Relaxed structures from a DFT study of the gas-phase abstraction MoHCp(CO)3 + OH → MoCp(CO)3 + H2O

They can include metastable forms and fragments. Learned potentials proposed many of the starting structures.

The reactants' complex (8 C, 7 H, 1 Mo and 4 O atoms, doublet), relaxed in ωB97X-D3(BJ):
20
pbc="F F F"
Mo -0.044 -0.234 -0.54
C 1.036 -0.047 1.599
H 2.064 -0.378 1.745
C 0.628 1.286 1.329
H 1.291 2.115 1.097
C -0.777 1.274 1.163
H -1.398 2.137 0.923
C -1.261 -0.043 1.463
H -2.306 -0.345 1.513
C -0.13 -0.858 1.753
H -0.149 -1.909 2.038
C 1.706 -1.053 -1.278
O 2.679 -1.483 -1.675
C -1.236 0.804 -1.761
O -1.921 1.41 -2.446
C -1.14 -1.873 -0.671
O -1.761 -2.833 -0.797
H -0.16 -0.752 -2.151
O 1.515 1.234 -1.201
H 1.364 1.547 -2.101
